Relaxed structures: amorphous Fe57B35W8

A learned potential made each cell by melting and quenching, and DFT then relaxed it at 0 K.

A cell of the glass, with its volume free (B34Fe56W8), relaxed in r2SCAN:
98
Lattice="9.8638 0 0 0 9.8638 0 0 0 9.8638" pbc="T T T"
Fe 0.386 3.482 0.03
B 4.607 5.216 0.113
B 3.187 6.25 0.131
Fe 0.125 9.673 0.28
Fe 7.002 9.288 0.486
Fe 8.347 5.578 0.737
Fe 5.464 3.401 0.796
B 4.798 9 0.769
B 7.035 7.127 0.895
Fe 8.081 1.688 1.029
Fe 0.849 5.53 1.022
Fe 1.737 7.667 1.003
Fe 2.731 9.755 1.076
Fe 5.302 1.092 1.218
B 7.445 3.862 1.164
Fe 3.164 2.249 1.384
Fe 0.811 1.528 1.716
B 1.606 3.63 1.692
Fe 8.934 7.741 1.701
Fe 3.293 4.877 1.928
Fe 5.92 5.588 1.858
Fe 4.01 7.252 1.88
B 8.742 9.791 1.95
Fe 9.394 3.541 2.278
Fe 6.127 8.271 2.395
B 4.393 9.472 2.432
B 0.79 6.905 2.613
B 7.703 4.866 2.699
B 9.258 5.767 2.711
Fe 6.939 2.93 2.877
B 2.723 8.619 2.855
Fe 0.729 9.16 3.029
Fe 4.647 3.218 3.136
B 7.814 9.073 3.356
Fe 2.21 2.885 3.514
Fe 1.214 4.904 3.455
Fe 2.965 0.675 3.559
Fe 8.674 1.085 3.605
B 4.326 5.469 3.636
Fe 7.574 6.792 3.629
B 0.898 1.432 3.743
W 5.908 0.779 3.774
Fe 2.583 6.733 3.76
B 5.45 6.864 3.775
Fe 4.264 8.529 4.242
Fe 8.844 4.444 4.523
W 6.229 4.833 4.546
W 0.049 6.884 4.624
B 3.996 1.975 4.741
B 7.549 2.536 4.769
B 0.502 0.349 4.936
Fe 6.49 8.51 5.099
B 1.243 3.757 5.224
Fe 8.856 8.914 5.179
Fe 9.525 2.301 5.447
W 3.496 4.134 5.4
Fe 4.206 6.574 5.614
W 2.079 8.68 5.647
Fe 2.107 1.68 5.707
Fe 5.687 2.548 5.662
Fe 1.696 5.72 6.041
Fe 4.559 0.406 6.139
Fe 7.447 0.895 6.169
W 7.661 6.582 6.323
B 9.539 5.329 6.38
Fe 7.659 3.837 6.701
B 5.761 5.449 6.666
B 5.286 3.858 7.148
B 8.303 8.796 7.129
W 0.335 0.404 7.178
B 2.437 7.083 7.169
Fe 0.205 7.41 7.163
B 2.712 0.337 7.314
B 8.776 2.15 7.448
Fe 3.614 2.471 7.414
W 0.832 3.521 7.373
Fe 4.062 8.198 7.448
B 5.801 6.928 7.632
Fe 6.234 9.037 7.691
Fe 3.946 5.556 7.868
Fe 6.075 1.954 8.279
Fe 9.125 5.416 8.385
B 9.381 8.703 8.547
Fe 8.011 0.529 8.591
Fe 1.819 8.671 8.567
Fe 6.472 5.123 8.726
Fe 1.596 5.938 8.666
B 4.725 3.761 8.786
Fe 7.81 7.45 8.836
Fe 4.248 0.229 8.868
B 9.646 1.766 9.024
Fe 1.979 1.494 9.062
Fe 8.058 3.262 9.069
B 4.166 2.21 9.456
B 0.065 7.254 9.496
Fe 2.766 3.985 9.569
Fe 5.298 7.238 9.618
B 3.478 8.138 9.707

A cell of the glass, with its volume free (B36Fe58W8), relaxed in r2SCAN:
102
Lattice="9.9762 0 0 0 9.9762 0 0 0 9.9762" pbc="T T T"
B 5.321 8.06 0.034
Fe 6.81 6.66 0.093
Fe 3.304 7.36 0.326
Fe 1.017 7.896 0.254
B 2.583 9.463 0.289
B 9.743 4.183 0.435
Fe 7.01 9.354 0.587
Fe 1.592 2.818 0.66
Fe 5.31 3.12 0.651
Fe 7.625 2.696 0.854
B 9.641 2.333 0.969
Fe 0.951 0.559 1.125
B 5.743 1.11 1.075
W 1.607 5.352 1.146
B 3.377 3.648 1.2
Fe 4.404 9.435 1.207
Fe 9.066 6.101 1.272
B 7.812 7.701 1.424
Fe 4.278 5.544 1.689
Fe 9.469 8.732 1.874
Fe 3.677 1.652 1.975
W 6.767 4.818 2.068
B 0.737 7.114 2.179
Fe 5.797 7.686 2.205
Fe 8.468 1.083 2.257
Fe 2.104 8.881 2.368
B 6.196 0.038 2.523
Fe 9.482 3.864 2.467
B 0.408 2.022 2.593
B 4.518 3.591 2.551
B 3.814 7.696 2.707
Fe 5.944 2.15 2.845
B 7.661 9.034 2.812
Fe 2.302 3.725 3.119
B 9.897 5.797 3.197
B 7.714 2.915 3.289
Fe 8.043 6.994 3.305
Fe 2.454 6.177 3.352
Fe 2.027 1.391 3.618
Fe 0.02 0.142 3.767
B 6.251 6.304 3.807
W 4.228 9.736 3.881
Fe 0.612 7.54 4.143
Fe 4.959 4.752 4.215
B 2.79 8.04 4.212
Fe 7.34 0.8 4.333
Fe 6.303 8.595 4.349
Fe 7.722 4.732 4.37
Fe 4.231 2.466 4.471
Fe 9.388 2.515 4.638
B 1.899 9.501 4.593
Fe 0.55 4.777 4.898
B 2.752 4.821 4.898
B 9.022 6.245 4.947
Fe 4.465 7.076 4.855
Fe 8.709 8.525 5.037
Fe 6.55 2.798 5.344
B 3.059 0.937 5.422
B 8.947 0.523 5.56
Fe 2.128 2.931 5.63
Fe 2.176 6.72 5.804
W 6.956 6.808 5.966
B 0.903 8.653 5.954
Fe 1.023 0.834 6.1
B 6.205 4.671 6.066
Fe 3.097 9.015 6.311
Fe 4.048 4.597 6.414
B 5.172 8.454 6.38
Fe 7.052 9.607 6.473
Fe 5.021 0.934 6.604
B 0.19 2.966 6.637
Fe 9.632 7.003 6.749
W 8.447 4.527 6.792
Fe 8.173 1.749 6.994
B 2.952 1.03 7.211
Fe 1.436 4.928 7.174
B 3.727 2.7 7.358
Fe 9.446 9.408 7.389
Fe 3.842 6.82 7.641
B 0.099 1.404 7.839
W 5.826 3.229 7.853
Fe 5.944 5.653 7.921
Fe 1.561 7.798 7.931
Fe 1.794 2.626 8.053
B 7.914 6.409 8.127
Fe 6.349 8.134 8.2
Fe 4.039 9.15 8.522
B 7.715 9.637 8.469
Fe 1.549 0.17 8.583
Fe 9.544 3.123 8.717
B 7.642 2.537 8.8
Fe 9.801 5.852 8.936
Fe 6.256 0.96 9.002
B 1.935 6.101 9.042
W 3.561 4.475 9.101
B 1.229 4.339 9.174
Fe 8.79 8.021 9.334
W 3.763 1.547 9.376
Fe 7.718 4.578 9.414
B 4.877 6.405 9.489
Fe 8.997 0.813 9.584
B 5.704 4.918 9.897

A cell of the glass, with its volume free (B36Fe58W8), relaxed in r2SCAN:
102
Lattice="9.988 0 0 0 9.988 0 0 0 9.988" pbc="T T T"
Fe 5.354 1.218 0.177
Fe 2.715 4.126 0.32
Fe 3.251 6.769 0.267
B 8.914 7.295 0.485
Fe 1.032 7.761 0.537
W 7.419 5.343 0.615
B 1.325 5.643 0.63
Fe 2.774 1.623 0.672
Fe 8.586 2.953 0.661
B 6.171 3.168 0.826
B 6.364 9.325 0.772
B 4.39 2.915 1.092
Fe 4.899 4.926 1.115
Fe 9.81 0.564 1.229
Fe 5.799 7.295 1.249
W 3.96 9.143 1.207
Fe 0.745 3.423 1.538
B 1.649 9.479 1.454
W 7.28 1.168 1.776
Fe 8.159 8.551 1.857
Fe 9.73 6.323 2.08
B 8.669 4.541 2.235
B 4.062 6.578 2.167
Fe 2.295 5.407 2.389
Fe 4.648 1.325 2.542
Fe 2.943 3.146 2.627
Fe 2.455 7.847 2.67
Fe 6.747 3.726 2.802
Fe 2.326 0.528 3.012
Fe 8.977 2.659 3.133
Fe 7.122 6.392 3.101
Fe 6.095 9.298 3.161
Fe 0.478 8.845 3.26
B 0.174 0.95 3.358
B 3.937 9.312 3.462
Fe 4.795 5.091 3.624
B 1.194 2.32 3.672
B 0.843 4.087 3.701
Fe 4.831 7.476 3.833
B 8.894 7.595 3.781
Fe 6.41 1.687 4.109
B 4.34 2.759 4.126
B 3.003 6.366 4.11
Fe 0.865 6.451 4.136
Fe 8.803 5.068 4.297
W 8.459 0.035 4.38
B 2.784 2.079 4.423
B 6.762 4.897 4.587
B 7.644 3.286 4.739
Fe 2.832 4.344 4.794
Fe 4.255 0.635 5.011
Fe 7.232 7.804 5.086
W 2.65 8.37 5.165
W 1.304 0.656 5.368
Fe 5.581 3.484 5.374
B 0.73 4.712 5.372
B 6.358 0.095 5.462
W 9.712 2.737 5.52
B 3.945 6.466 5.581
B 9.733 6.119 5.935
Fe 5.868 6.061 5.986
Fe 9.866 8.236 5.951
Fe 5.052 8.597 6.155
Fe 1.903 6.181 6.278
Fe 7.349 1.879 6.393
Fe 3.368 2.436 6.43
Fe 7.583 4.277 6.638
B 1.846 3.972 6.684
Fe 9.193 0.525 6.887
Fe 3.918 4.735 7.005
Fe 7.352 9.124 7.087
B 5.662 3.429 7.313
Fe 9.921 4.575 7.349
Fe 3.069 9.846 7.261
Fe 8.142 6.586 7.36
B 0.229 6.691 7.533
B 0.941 9.768 7.504
W 5.367 1.056 7.56
B 6.185 7.413 7.586
Fe 1.252 1.934 7.734
Fe 4.023 7.051 7.737
Fe 1.782 7.927 7.935
Fe 9.018 2.573 8.26
B 2.588 3.431 8.253
B 3.21 1.687 8.422
Fe 6.001 5.408 8.432
Fe 1.902 5.503 8.544
B 8.164 4.603 8.644
Fe 9.49 8.519 8.661
B 9.846 0.659 8.87
Fe 6.853 2.975 8.881
Fe 5.348 8.891 8.859
Fe 4.486 3.218 8.989
B 0.924 3.602 9.132
B 4.024 5.291 9.085
B 3.299 8.552 9.097
B 3.809 0.261 9.202
Fe 7.681 0.42 9.185
Fe 9.681 5.84 9.398
Fe 7.303 7.777 9.411
Fe 1.717 0 9.45
B 0.541 2.035 9.83
